Relaxed point defects in Nd2Pt2O7 (Fd-3m)

Each is one defect in a periodic cell, named by the atoms that it adds and removes. Nearby atoms may have rearranged, and its site needn't be the most stable one. Unless it was free, the lattice is the bulk crystal's, which may come from another functional.

One O vacancy (Nd16O55Pt16, charge +2), loosely relaxed in r2SCAN:
87
Lattice="0 10.4269 0 -10.4269 0 0 0 0 10.4269" pbc="T T T"
Pt -5.222 0.001 0.001
Pt -2.601 2.606 0.001
Nd -5.208 5.22 0.002
Pt 0.001 5.206 0.001
Pt -7.822 7.826 0.002
Nd -2.613 7.815 0.003
O -1.285 3.891 0.888
O -6.539 9.144 0.887
O -6.147 1.302 1.304
O -1.669 1.304 1.303
O -3.912 3.489 1.303
O -9.125 4.28 1.304
O -6.938 6.516 1.303
O -3.911 6.517 1.302
O -0.878 6.517 1.303
O -9.124 8.759 1.303
O -3.911 9.55 1.303
O -6.539 3.889 1.725
O -1.283 9.144 1.725
Pt -2.6 0.002 2.605
Pt -5.222 2.605 2.606
Nd -0.028 2.635 2.635
Pt -7.823 5.206 2.605
Nd -2.614 5.22 2.604
Nd -5.208 7.813 2.606
Pt 0.001 7.828 2.605
Nd -7.792 10.398 2.635
O -3.911 1.304 3.484
O -9.124 6.517 3.483
O -1.284 0.882 3.89
O -6.538 1.72 3.89
O -8.707 3.89 3.891
O -4.331 3.906 3.905
O -1.255 3.859 3.86
O -6.522 6.096 3.905
O -1.298 6.932 3.905
O -9.545 9.144 3.889
O -3.495 9.129 3.904
O -6.568 9.172 3.861
O -9.125 1.304 4.275
O -3.911 6.517 4.329
Nd -5.207 0.002 5.219
Pt 0.001 0.001 5.205
Pt -7.823 2.605 5.207
Nd -2.613 2.604 5.22
Nd -10.425 5.219 5.219
Pt -5.218 5.209 5.21
Nd -7.823 7.814 5.22
Pt -2.603 7.824 5.209
O -6.522 3.904 6.102
O -1.298 9.128 6.101
O -6.938 1.303 6.516
O -3.91 1.304 6.517
O -0.878 1.303 6.517
O -9.124 3.489 6.517
O -3.912 4.334 6.517
O -9.124 6.516 6.516
O -6.094 6.515 6.517
O -1.724 6.517 6.516
O -3.91 8.704 6.515
O -9.124 9.55 6.517
O -1.298 3.906 6.937
O -6.521 9.129 6.937
Pt -7.821 0 7.827
Nd -2.614 0.001 7.814
Nd -5.208 2.604 7.814
Pt 0.001 2.605 7.827
Nd -7.824 5.219 7.814
Pt -2.605 5.21 7.823
Nd -10.426 7.812 7.813
Pt -5.216 7.822 7.822
O -3.912 6.515 8.7
O -9.125 1.301 8.752
O -6.538 0.882 9.144
O -1.284 1.72 9.144
O -9.546 3.888 9.145
O -3.495 3.905 9.128
O -1.299 6.096 9.127
O -6.522 6.933 9.129
O -8.707 9.143 9.144
O -4.332 9.128 9.127
O -6.569 3.858 9.176
O -1.253 9.173 9.174
O -3.91 1.302 9.544
O -9.123 6.515 9.544
Nd -7.794 2.634 10.401
Nd -0.028 10.399 10.398

One O vacancy (Nd16O55Pt16, charge +1, atomic moments summing to 0.4 μB), relaxed in r2SCAN:
87
Lattice="0 10.4269 0 -10.4269 0 0 0 0 10.4269" pbc="T T T"
Pt -5.219 0.001 0.001
Pt -2.604 2.605 0.001
Nd -5.214 5.214 0.003
Pt 0.001 5.208 0.001
Pt -7.822 7.824 0.001
Nd -2.608 7.819 0.003
O -1.291 3.896 0.885
O -6.532 9.137 0.885
O -6.125 1.303 1.304
O -1.691 1.303 1.303
O -3.911 3.489 1.303
O -9.125 4.302 1.304
O -6.938 6.516 1.303
O -3.91 6.517 1.303
O -0.878 6.516 1.303
O -9.124 8.736 1.303
O -3.911 9.549 1.303
O -6.531 3.896 1.727
O -1.29 9.137 1.728
Pt -2.604 0.001 2.606
Pt -5.218 2.605 2.605
Nd -0.01 2.615 2.616
Pt -7.822 5.209 2.605
Nd -2.608 5.214 2.604
Nd -5.213 7.819 2.604
Pt 0.001 7.824 2.606
Nd -7.812 10.417 2.616
O -3.911 1.303 3.485
O -9.124 6.516 3.485
O -1.29 0.879 3.896
O -6.531 1.722 3.896
O -8.705 3.896 3.897
O -4.332 3.908 3.907
O -1.272 3.877 3.878
O -6.519 6.095 3.907
O -1.301 6.933 3.908
O -9.548 9.137 3.896
O -3.494 9.126 3.908
O -6.55 9.155 3.878
O -9.124 1.303 4.298
O -3.911 6.517 4.329
Nd -5.213 0.002 5.214
Pt 0.001 0.001 5.209
Pt -7.822 2.606 5.209
Nd -2.608 2.604 5.214
Nd -10.425 5.214 5.214
Pt -5.215 5.212 5.212
Nd -7.823 7.819 5.214
Pt -2.606 7.821 5.212
O -6.52 3.907 6.1
O -1.301 9.126 6.1
O -6.938 1.303 6.516
O -3.91 1.303 6.516
O -0.878 1.303 6.516
O -9.124 3.49 6.516
O -3.911 4.333 6.517
O -9.124 6.517 6.516
O -6.094 6.516 6.517
O -1.723 6.517 6.516
O -3.911 8.704 6.516
O -9.124 9.549 6.516
O -1.301 3.908 6.938
O -6.519 9.126 6.938
Pt -7.822 0.001 7.824
Nd -2.608 0.002 7.819
Nd -5.214 2.603 7.82
Pt 0 2.606 7.824
Nd -7.824 5.214 7.819
Pt -2.606 5.212 7.821
Nd -10.425 7.819 7.819
Pt -5.215 7.821 7.821
O -9.125 1.302 8.73
O -3.911 6.516 8.7
O -6.531 0.879 9.137
O -1.29 1.723 9.137
O -9.548 3.896 9.137
O -3.494 3.907 9.126
O -1.301 6.095 9.125
O -6.52 6.933 9.126
O -8.705 9.137 9.137
O -4.332 9.126 9.125
O -6.551 3.876 9.157
O -1.272 9.156 9.157
O -3.911 1.303 9.544
O -9.124 6.516 9.544
Nd -7.813 2.615 10.418
Nd -0.01 10.418 10.417

One Nd vacancy (Nd15O56Pt16, charge -3), loosely relaxed in r2SCAN:
87
Lattice="0 10.4269 0 -10.4269 0 0 0 0 10.4269" pbc="T T T"
Nd -2.486 7.94 0.072
O -1.338 3.947 0.867
O -6.479 9.088 0.867
O -9.131 1.296 1.292
O -6.115 1.293 1.289
O -3.935 3.506 1.317
O -9.133 4.312 1.289
O -6.921 6.491 1.316
O -3.896 6.531 1.293
O -0.862 6.481 1.338
O -3.945 9.565 1.338
O -1.85 1.402 1.4
O -9.024 8.576 1.399
O -6.53 3.896 1.704
O -1.4 9.026 1.855
Nd -0.071 2.491 2.487
Nd -7.936 10.355 2.487
Pt -2.635 0 2.635
Pt -5.246 2.601 2.598
Pt -7.825 5.181 2.598
Nd -2.606 5.214 2.604
Pt -10.426 7.791 2.634
Nd -5.212 7.82 2.604
O -3.935 1.318 3.497
O -9.108 6.491 3.496
O -1.338 0.865 3.944
O -6.532 1.7 3.89
O -8.726 3.894 3.89
O -4.351 3.907 3.905
O -1.296 3.9 3.897
O -6.519 6.075 3.904
O -1.318 6.923 3.935
O -9.561 9.088 3.944
O -6.527 9.13 3.897
O -3.504 9.108 3.935
O -9.133 1.293 4.303
O -3.905 6.521 4.345
Pt -10.425 0.001 5.21
Nd -5.212 0.001 5.211
Pt -7.824 2.602 5.177
Nd -2.604 2.607 5.21
Nd -10.425 5.215 5.212
Pt -5.211 5.215 5.21
Nd -7.819 7.821 5.211
Pt -2.599 7.828 5.245
O -6.517 3.909 6.077
O -1.29 9.136 6.119
O -6.92 1.321 6.487
O -3.896 1.299 6.526
O -0.862 1.34 6.478
O -9.105 3.505 6.488
O -3.904 4.354 6.517
O -9.128 6.531 6.525
O -6.071 6.522 6.517
O -1.698 6.536 6.531
O -3.891 8.728 6.531
O -9.086 9.564 6.478
O -1.314 3.939 6.925
O -6.488 9.112 6.925
Pt -7.789 0.002 7.788
Pt -10.426 2.637 7.789
Nd -5.212 2.61 7.818
Nd -7.818 5.217 7.817
Pt -2.598 5.248 7.824
Pt -5.178 7.829 7.824
Nd -2.487 0.073 7.936
Nd -10.352 7.939 7.935
O -9.026 1.401 8.568
O -3.894 6.533 8.717
O -1.401 1.852 9.023
O -8.573 9.027 9.023
O -6.478 0.865 9.083
O -9.561 3.948 9.083
O -6.529 3.899 9.128
O -3.502 3.938 9.105
O -1.29 6.118 9.133
O -6.488 6.924 9.105
O -4.308 9.136 9.133
O -1.292 9.134 9.131
O -3.944 1.341 9.555
O -9.085 6.482 9.555
Nd -7.937 2.489 10.349
Pt -5.212 0.002 10.424
Pt -2.634 2.637 10.425
Pt -10.425 5.214 10.424
Nd -5.212 5.214 10.425
Pt -7.789 7.792 10.424

One Nd vacancy (Nd15O56Pt16, charge -2, atomic moments summing to 0.9 μB), loosely relaxed in r2SCAN:
87
Lattice="0 10.4269 0 -10.4269 0 0 0 0 10.4269" pbc="T T T"
Nd -2.496 7.93 0.053
O -1.333 3.945 0.866
O -6.482 9.092 0.866
O -9.155 1.272 1.269
O -6.115 1.294 1.289
O -3.932 3.496 1.31
O -9.133 4.311 1.29
O -6.93 6.494 1.31
O -3.896 6.531 1.291
O -0.861 6.485 1.333
O -3.941 9.565 1.333
O -1.873 1.426 1.424
O -9 8.553 1.424
O -6.53 3.897 1.713
O -1.416 9.01 1.878
Nd -0.053 2.502 2.498
Nd -7.925 10.373 2.498
Pt -2.63 0.001 2.629
Pt -5.243 2.599 2.598
Pt -7.827 5.184 2.598
Nd -2.608 5.213 2.604
Pt -10.425 7.796 2.629
Nd -5.214 7.819 2.604
O -3.931 1.311 3.485
O -9.116 6.496 3.485
O -1.334 0.863 3.941
O -6.53 1.704 3.895
O -8.723 3.897 3.895
O -4.351 3.906 3.904
O -1.296 3.9 3.898
O -6.52 6.075 3.904
O -1.312 6.934 3.929
O -9.563 9.093 3.941
O -6.525 9.131 3.898
O -3.492 9.115 3.929
O -9.132 1.294 4.303
O -3.904 6.522 4.342
Pt -10.425 0.002 5.212
Nd -5.211 0.001 5.212
Pt -7.826 2.6 5.181
Nd -2.606 2.608 5.211
Nd -10.426 5.214 5.211
Pt -5.211 5.216 5.211
Nd -7.817 7.821 5.21
Pt -2.599 7.827 5.243
O -6.519 3.908 6.078
O -1.291 9.135 6.117
O -6.93 1.315 6.493
O -3.897 1.298 6.524
O -0.861 1.337 6.481
O -9.112 3.496 6.493
O -3.903 4.352 6.518
O -9.129 6.53 6.523
O -6.074 6.523 6.518
O -1.699 6.532 6.528
O -3.894 8.727 6.528
O -9.089 9.565 6.481
O -1.309 3.934 6.938
O -6.492 9.118 6.938
Pt -7.794 0.002 7.791
Pt -10.425 2.633 7.792
Nd -5.209 2.61 7.818
Nd -7.816 5.218 7.817
Pt -2.599 5.247 7.823
Pt -5.179 7.828 7.823
Nd -2.498 0.055 7.925
Nd -10.37 7.928 7.925
O -9.007 1.419 8.544
O -3.894 6.532 8.711
O -1.423 1.878 8.998
O -8.549 9.004 8.998
O -6.482 0.864 9.089
O -9.563 3.944 9.089
O -6.528 3.899 9.131
O -3.493 3.935 9.112
O -1.291 6.117 9.132
O -6.491 6.933 9.112
O -4.309 9.135 9.132
O -1.268 9.158 9.154
O -3.941 1.337 9.555
O -9.089 6.485 9.555
Pt -5.211 0.002 10.424
Nd -7.928 2.499 10.368
Pt -2.63 2.633 10.425
Pt -10.424 5.215 10.425
Nd -5.212 5.214 10.425
Pt -7.794 7.796 10.425

One Pt vacancy (Nd16O56Pt15, charge -4), loosely relaxed in r2SCAN:
87
Lattice="0 10.4269 0 -10.4269 0 0 0 0 10.4269" pbc="T T T"
Nd -10.426 0 0
Pt -5.212 0 0
Pt -2.605 2.605 0
Nd -5.212 5.214 0.001
Pt 0.001 5.213 0
Pt -7.82 7.821 0
Nd -2.614 7.813 0.008
O -1.313 3.914 0.885
O -6.511 9.113 0.885
O -3.939 3.467 1.25
O -6.958 6.488 1.25
O -9.127 1.298 1.298
O -6.161 1.28 1.281
O -1.715 1.295 1.295
O -9.147 4.264 1.281
O -3.914 6.512 1.284
O -0.877 6.513 1.313
O -9.131 8.71 1.295
O -3.913 9.548 1.313
O -6.508 3.919 1.724
O -1.293 9.133 1.722
Pt -2.605 0 2.605
Pt -5.19 2.581 2.58
Nd -0.007 2.613 2.615
Pt -7.847 5.237 2.579
Pt 0.001 7.821 2.605
Nd -7.812 10.419 2.615
Nd -2.728 5.214 2.728
Nd -5.213 7.697 2.73
O -3.94 1.25 3.462
O -9.177 6.486 3.462
O -4.228 3.801 3.8
O -6.627 6.198 3.8
O -1.313 0.878 3.915
O -6.507 1.719 3.92
O -8.706 3.919 3.919
O -1.284 3.915 3.916
O -1.249 6.959 3.94
O -9.548 9.113 3.915
O -6.51 9.142 3.916
O -3.467 9.177 3.94
O -3.798 6.626 4.23
O -9.146 1.28 4.265
Pt -10.425 0 5.214
Nd -5.212 0 5.214
Pt -7.846 2.579 5.238
Nd -2.73 2.729 5.214
Nd -10.426 5.213 5.214
Nd -7.698 7.699 5.213
Pt -2.578 7.847 5.19
O -6.625 3.799 6.197
O -1.279 9.147 6.162
O -6.958 1.25 6.487
O -3.914 1.284 6.511
O -0.877 1.314 6.512
O -9.176 3.468 6.488
O -9.142 6.512 6.51
O -1.718 6.508 6.508
O -3.917 8.707 6.508
O -9.112 9.548 6.513
O -3.8 4.228 6.628
O -6.197 6.627 6.626
O -1.248 3.941 6.966
O -6.485 9.178 6.966
Nd -5.213 2.727 7.699
Nd -7.697 5.214 7.696
Pt -7.82 0 7.822
Nd -2.613 0.008 7.812
Pt 0.001 2.605 7.822
Pt -2.58 5.19 7.847
Nd -10.418 7.812 7.813
Pt -5.236 7.846 7.847
O -9.132 1.294 8.706
O -3.918 6.508 8.704
O -6.512 0.878 9.114
O -1.294 1.716 9.133
O -9.548 3.914 9.114
O -6.511 3.915 9.143
O -1.279 6.162 9.146
O -8.71 9.132 9.132
O -4.264 9.147 9.146
O -1.298 9.128 9.129
O -3.466 3.94 9.178
O -6.487 6.959 9.177
O -3.913 1.314 9.542
O -9.112 6.512 9.543
Nd -7.813 2.614 10.419

One Pt vacancy (Nd16O56Pt15, charge -3, atomic moments summing to 0.9 μB), loosely relaxed in r2SCAN:
87
Lattice="0 10.4269 0 -10.4269 0 0 0 0 10.4269" pbc="T T T"
Pt -5.213 0 0
Nd 0.001 0 0
Pt -2.603 2.604 0
Nd -5.213 5.214 0
Pt 0.001 5.213 0
Pt -7.822 7.823 0
Nd -2.609 7.817 0.009
O -1.311 3.911 0.884
O -6.514 9.115 0.884
O -3.941 3.464 1.249
O -6.962 6.485 1.249
O -9.127 1.299 1.3
O -6.15 1.284 1.286
O -1.719 1.293 1.294
O -9.142 4.275 1.287
O -3.914 6.512 1.281
O -0.877 6.515 1.311
O -9.132 8.707 1.294
O -3.911 9.549 1.31
O -6.505 3.921 1.741
O -1.293 9.133 1.728
Pt -5.191 2.588 2.587
Nd -0.01 2.609 2.613
Pt -7.838 5.235 2.587
Pt 0 7.822 2.605
Nd -7.816 10.416 2.613
Pt -2.604 10.426 2.605
Nd -2.71 5.212 2.709
Nd -5.214 7.716 2.71
O -3.944 1.247 3.454
O -9.179 6.481 3.454
O -4.216 3.796 3.796
O -6.631 6.21 3.796
O -1.313 0.877 3.913
O -6.507 1.733 3.92
O -8.693 3.919 3.92
O -1.283 3.915 3.917
O -1.249 6.96 3.943
O -9.549 9.113 3.913
O -6.511 9.143 3.917
O -3.465 9.177 3.943
O -3.796 6.629 4.216
O -9.141 1.285 4.281
Nd -5.212 0 5.214
Pt 0.001 0 5.213
Pt -7.836 2.59 5.235
Nd -2.714 2.714 5.214
Nd 0.001 5.213 5.214
Nd -7.712 7.713 5.214
Pt -2.589 7.837 5.192
O -1.284 9.142 6.147
O -6.629 3.797 6.212
O -6.96 1.25 6.484
O -3.914 1.283 6.511
O -0.876 1.314 6.514
O -9.176 3.466 6.484
O -9.143 6.512 6.51
O -1.732 6.508 6.507
O -3.918 8.694 6.507
O -9.112 9.55 6.514
O -3.795 4.217 6.632
O -6.209 6.631 6.63
O -1.247 3.945 6.973
O -6.48 9.179 6.973
Nd -5.211 2.71 7.718
Nd -7.716 5.216 7.716
Pt -7.821 0.001 7.823
Nd -2.608 0.011 7.814
Pt -10.425 2.605 7.823
Pt -2.587 5.191 7.841
Nd -10.415 7.817 7.815
Pt -5.234 7.839 7.84
O -9.132 1.294 8.699
O -3.92 6.506 8.686
O -6.514 0.878 9.117
O -1.293 1.719 9.133
O -9.548 3.911 9.117
O -6.512 3.915 9.146
O -1.283 6.151 9.141
O -8.706 9.133 9.133
O -4.275 9.143 9.14
O -1.298 9.127 9.127
O -3.463 3.942 9.179
O -6.484 6.963 9.178
O -3.911 1.311 9.543
O -9.114 6.515 9.544
Nd -7.816 2.61 10.418

One interstitial Nd atom (Nd17O56Pt16, charge +2, atomic moments summing to 0.9 μB), loosely relaxed in r2SCAN:
89
Lattice="0 10.4269 0 -10.4269 0 0 0 0 10.4269" pbc="T T T"
Pt -2.613 2.632 0.006
Pt -7.795 7.813 0.006
O -1.272 3.923 0.829
O -6.502 9.153 0.829
O -0.772 6.666 1.152
O -3.759 9.653 1.152
O -6.104 1.219 1.296
O -9.114 1.311 1.312
O -1.707 1.344 1.296
O -9.207 4.321 1.295
O -3.892 6.534 1.288
O -9.082 8.719 1.297
O -3.964 3.506 1.356
O -6.92 6.46 1.355
O -1.237 9.188 1.707
O -6.743 3.683 1.854
Nd -2.172 5.383 2.431
Nd -5.04 8.255 2.433
Pt -2.547 0.037 2.59
Nd -0.015 2.555 2.631
Nd -5.231 5.195 2.628
Pt -10.389 7.878 2.59
Nd -7.87 10.41 2.631
Pt -5.262 2.426 2.652
Pt -8 5.164 2.651
O -3.909 1.222 3.49
O -9.204 6.516 3.49
O -1.31 0.885 3.939
O -1.342 3.945 3.874
O -1.274 6.987 3.895
O -9.542 9.116 3.939
O -6.48 9.083 3.874
O -3.439 9.154 3.897
O -6.566 1.608 3.959
O -8.818 3.86 3.959
O -4.461 3.684 4.137
O -6.743 5.964 4.137
O -3.967 6.46 4.322
O -9.14 1.285 4.354
Pt -7.852 2.574 5.247
Nd -2.597 2.604 5.218
Nd -7.822 7.829 5.218
Pt -2.615 7.812 5.189
Pt -0.009 10.417 5.227
Nd -0.016 5.187 5.264
Nd -5.24 10.41 5.265
Pt -5.259 5.167 5.397
O -1.32 9.106 6.078
O -6.563 3.863 6.21
O -6.956 1.285 6.535
O -3.919 1.311 6.505
O -0.877 1.299 6.52
O -9.142 3.47 6.535
O -9.116 6.507 6.505
O -1.707 6.521 6.475
O -3.905 8.719 6.476
O -9.127 9.549 6.52
O -3.903 4.32 6.602
O -6.107 6.523 6.602
O -1.309 3.882 6.938
O -6.544 9.118 6.938
Nd -2.58 0.031 7.787
Nd -5.235 2.555 7.836
Pt -0.009 2.593 7.828
Nd -7.872 5.191 7.835
Pt -2.545 5.229 7.784
Nd -10.395 7.846 7.787
Pt -5.198 7.881 7.784
Pt -7.833 10.417 7.828
O -3.76 6.666 8.591
O -9.129 1.298 8.694
O -6.545 0.884 9.128
O -1.319 1.738 9.139
O -9.541 3.881 9.127
O -3.437 3.926 9.095
O -1.238 6.12 9.057
O -6.502 6.989 9.094
O -8.687 9.107 9.139
O -4.306 9.188 9.057
O -1.261 9.165 9.082
O -6.481 3.946 9.161
O -3.904 1.344 9.527
O -9.083 6.522 9.527
Nd -5.041 5.387 9.992
Nd -2.529 7.896 10.349
Nd -10.395 0.031 10.401
Pt -5.198 0.036 10.364
Nd -7.825 2.601 10.413
Pt -10.39 5.228 10.363

One interstitial Pt atom (Nd16O56Pt17, charge +2), loosely relaxed in r2SCAN:
89
Lattice="0 10.4269 0 -10.4269 0 0 0 0 10.4269" pbc="T T T"
Nd -0.009 0.032 0.002
Pt -2.625 2.646 0.015
O -1.327 3.959 0.885
O -6.489 9.069 0.854
O -6.994 6.44 1.176
O -0.795 6.654 1.217
O -6.113 1.197 1.336
O -9.127 1.309 1.311
O -1.741 1.328 1.314
O -3.885 6.434 1.285
O -9.106 8.728 1.279
O -3.874 9.543 1.266
O -3.961 3.356 1.445
O -9.235 4.353 1.354
O -1.269 9.153 1.737
O -6.761 3.623 1.876
Pt -4.926 4.933 2.265
Nd -0.018 2.574 2.626
Pt -7.885 5.183 2.571
Nd -2.219 5.442 2.627
Pt -10.359 7.882 2.61
Nd -5.176 7.923 2.571
Nd -7.85 10.401 2.598
Pt -2.594 10.413 2.607
Pt -5.288 2.389 2.71
O -3.934 1.182 3.521
O -9.019 6.595 3.467
O -6.222 5.884 3.602
O -1.335 0.88 3.937
O -8.735 3.932 3.944
O -1.297 3.922 3.936
O -6.506 9.089 3.9
O -3.46 9.065 3.878
O -9.541 9.17 3.927
O -6.587 1.6 3.979
O -1.154 7.009 4.003
O -4.459 3.607 4.18
O -9.148 1.321 4.344
O -3.79 6.434 4.37
Pt -0.015 0.023 5.232
Pt -7.84 2.601 5.233
Nd -2.584 2.597 5.246
Pt -2.571 7.823 5.237
Nd -5.209 10.401 5.249
Nd -10.398 5.188 5.273
Pt -5.178 5.179 5.263
Nd -7.872 7.923 5.263
O -6.554 3.936 6.123
O -1.306 9.157 6.122
O -6.073 6.6 6.398
O -6.951 1.326 6.544
O -3.921 1.307 6.529
O -9.141 3.477 6.532
O -9.123 6.549 6.514
O -1.693 6.528 6.53
O -3.885 8.728 6.492
O -9.123 9.584 6.516
O -0.883 1.302 6.554
O -3.966 4.362 6.63
O -6.54 9.173 6.931
O -1.323 3.913 6.961
Pt -5.219 7.889 7.743
Pt -7.841 0.029 7.836
Nd -2.612 0.026 7.832
Nd -5.234 2.583 7.837
Pt -0.022 2.618 7.843
Nd -7.884 5.188 7.787
Pt -2.587 5.245 7.822
Nd -0.006 7.853 7.824
O -3.808 6.676 8.602
O -9.153 1.313 8.708
O -6.627 7.026 8.958
O -9.564 3.915 9.14
O -6.536 3.937 9.125
O -1.279 6.119 9.1
O -1.318 9.142 9.141
O -8.735 9.164 9.123
O -4.35 9.153 9.091
O -6.545 0.886 9.158
O -1.337 1.771 9.153
O -3.497 3.97 9.157
O -9.143 6.531 9.513
O -3.927 1.333 9.559
Nd -5.236 5.485 10.009
Nd -7.841 2.605 10.412
Pt -0.002 5.241 10.407
Pt -7.853 7.83 10.389
Nd -2.582 7.867 10.412
Pt -5.216 10.418 10.417

One interstitial Pt atom (Nd16O56Pt17, charge +3, atomic moments summing to 0.9 μB), loosely relaxed in r2SCAN:
89
Lattice="0 10.4269 0 -10.4269 0 0 0 0 10.4269" pbc="T T T"
O -1.303 3.91 0.854
O -6.516 9.124 0.854
O -6.078 1.228 1.23
O -3.835 3.481 1.233
O -9.199 4.347 1.23
O -6.946 6.592 1.234
O -9.111 1.315 1.316
O -1.711 1.305 1.298
O -3.922 6.505 1.317
O -0.889 6.515 1.299
O -9.122 8.716 1.298
O -3.912 9.537 1.299
O -1.304 9.123 1.689
O -6.524 3.903 1.842
Pt -5.016 2.41 2.402
Pt -8.017 5.411 2.401
Nd -0.055 2.576 2.567
Nd -2.548 5.245 2.565
Nd -5.182 7.878 2.567
Pt -0.029 7.851 2.587
Nd -7.849 10.371 2.567
Pt -2.576 10.398 2.587
O -3.843 1.24 3.446
O -9.185 6.584 3.445
O -1.301 0.853 3.904
O -6.512 1.824 3.902
O -8.603 3.915 3.902
Pt -6.523 3.905 3.911
O -4.444 3.903 3.91
O -1.304 3.91 3.906
O -6.52 5.984 3.913
O -1.304 6.963 3.905
O -9.573 9.126 3.903
O -6.516 9.123 3.907
O -3.464 9.123 3.905
O -9.186 1.24 4.363
O -3.848 6.577 4.358
Nd -2.545 2.573 5.245
Nd -0.056 5.247 5.243
Pt -2.577 7.85 5.223
Nd -7.854 7.882 5.245
Nd -5.179 10.371 5.243
Pt -0.032 10.395 5.224
Pt -8.025 2.402 5.417
Pt -5.019 5.409 5.404
O -6.517 3.911 5.984
O -1.305 9.123 6.134
O -3.92 1.316 6.494
O -0.891 1.302 6.515
O -9.111 6.507 6.493
O -1.711 6.517 6.512
O -3.91 8.715 6.512
O -9.125 9.536 6.515
O -6.945 1.223 6.578
O -9.204 3.482 6.578
O -3.834 4.35 6.575
O -6.076 6.594 6.576
O -1.304 3.912 6.964
O -6.514 9.123 6.964
Pt -0.034 2.597 7.847
Pt -2.576 5.226 7.845
Nd -0.004 7.824 7.824
Pt -5.202 7.851 7.846
Pt -7.83 10.393 7.847
Nd -2.602 10.422 7.824
Nd -5.177 2.57 7.872
Nd -7.858 5.251 7.872
O -9.124 1.303 8.703
O -3.912 6.515 8.705
O -6.515 0.852 9.118
O -1.303 1.679 9.12
O -9.575 3.912 9.118
O -6.518 3.91 9.119
O -3.463 3.911 9.118
O -1.305 6.131 9.12
O -6.516 6.963 9.119
O -8.747 9.124 9.121
O -4.295 9.122 9.12
O -1.306 9.121 9.122
O -3.911 1.305 9.529
O -9.122 6.516 9.53
Nd -7.858 2.568 10.362
Pt -2.575 2.597 10.391
Nd -5.177 5.249 10.366
Pt -0.032 5.224 10.391
Nd -2.603 7.823 10.417
Pt -7.83 7.852 10.391
Pt -5.203 10.395 10.391
Nd -0.004 10.423 10.415

One interstitial Pt atom (Nd16O56Pt17, charge +1, atomic moments summing to 1 μB), loosely relaxed in r2SCAN:
89
Lattice="0 10.4269 0 -10.4269 0 0 0 0 10.4269" pbc="T T T"
Nd -7.819 2.612 0.008
Pt -2.624 2.623 0.023
O -1.305 3.929 0.88
O -6.504 9.087 0.864
O -7.021 6.464 1.219
O -3.849 6.524 1.245
O -0.821 6.619 1.228
O -6.103 1.22 1.326
O -9.121 1.309 1.307
O -1.733 1.312 1.31
O -9.21 4.335 1.332
O -9.118 8.722 1.287
O -3.871 9.556 1.264
O -3.915 3.393 1.453
O -1.264 9.16 1.723
O -6.743 3.659 1.885
Pt -5.012 5.096 2.292
Nd -0.015 2.569 2.624
Pt -7.913 5.186 2.604
Nd -2.306 5.358 2.581
Pt -10.391 7.866 2.605
Nd -5.165 7.932 2.567
Nd -7.844 10.407 2.602
Pt -2.588 10.414 2.61
Pt -5.262 2.428 2.699
O -3.914 1.204 3.52
O -9.101 6.558 3.479
O -6.417 5.998 3.797
O -1.321 0.873 3.932
O -8.753 3.913 3.95
O -1.296 3.91 3.93
O -9.541 9.141 3.922
O -6.505 9.111 3.901
O -3.468 9.084 3.893
O -6.576 1.617 3.968
O -1.225 6.98 3.955
O -4.447 3.649 4.161
O -9.136 1.309 4.335
O -3.839 6.456 4.382
Pt -10.426 0.01 5.224
Pt -7.839 2.596 5.233
Nd -2.599 2.599 5.233
Nd -7.822 7.84 5.213
Pt -2.586 7.818 5.231
Nd -5.215 10.413 5.245
Nd -10.423 5.199 5.26
Pt -5.206 5.182 5.282
O -6.556 3.919 6.139
O -1.295 9.148 6.11
O -6.938 1.32 6.536
O -3.918 1.307 6.529
O -0.868 1.303 6.532
O -9.138 3.489 6.525
O -9.114 6.534 6.503
O -1.698 6.524 6.523
O -6.083 6.563 6.473
O -3.89 8.725 6.498
O -9.098 9.564 6.491
O -3.943 4.346 6.607
O -6.539 9.147 6.926
O -1.321 3.903 6.956
Pt -7.832 0.019 7.82
Nd -2.595 0.029 7.817
Nd -5.227 2.582 7.84
Pt -0.01 2.609 7.831
Nd -7.88 5.191 7.805
Pt -2.581 5.235 7.819
Nd -10.41 7.855 7.8
Pt -5.213 7.88 7.765
O -3.8 6.665 8.613
O -9.127 1.32 8.695
O -6.595 7.011 9.009
O -6.541 0.882 9.148
O -1.317 1.747 9.127
O -9.557 3.907 9.138
O -6.527 3.932 9.128
O -3.49 3.951 9.148
O -1.269 6.113 9.093
O -8.728 9.161 9.109
O -4.337 9.163 9.085
O -1.284 9.154 9.108
O -9.142 6.531 9.518
O -3.923 1.321 9.559
Nd -5.192 5.447 10.052
Nd -10.419 0.041 10.408
Pt 0 5.229 10.405
Pt -7.855 7.831 10.401
Nd -2.558 7.89 10.399
Pt -5.218 10.42 10.413
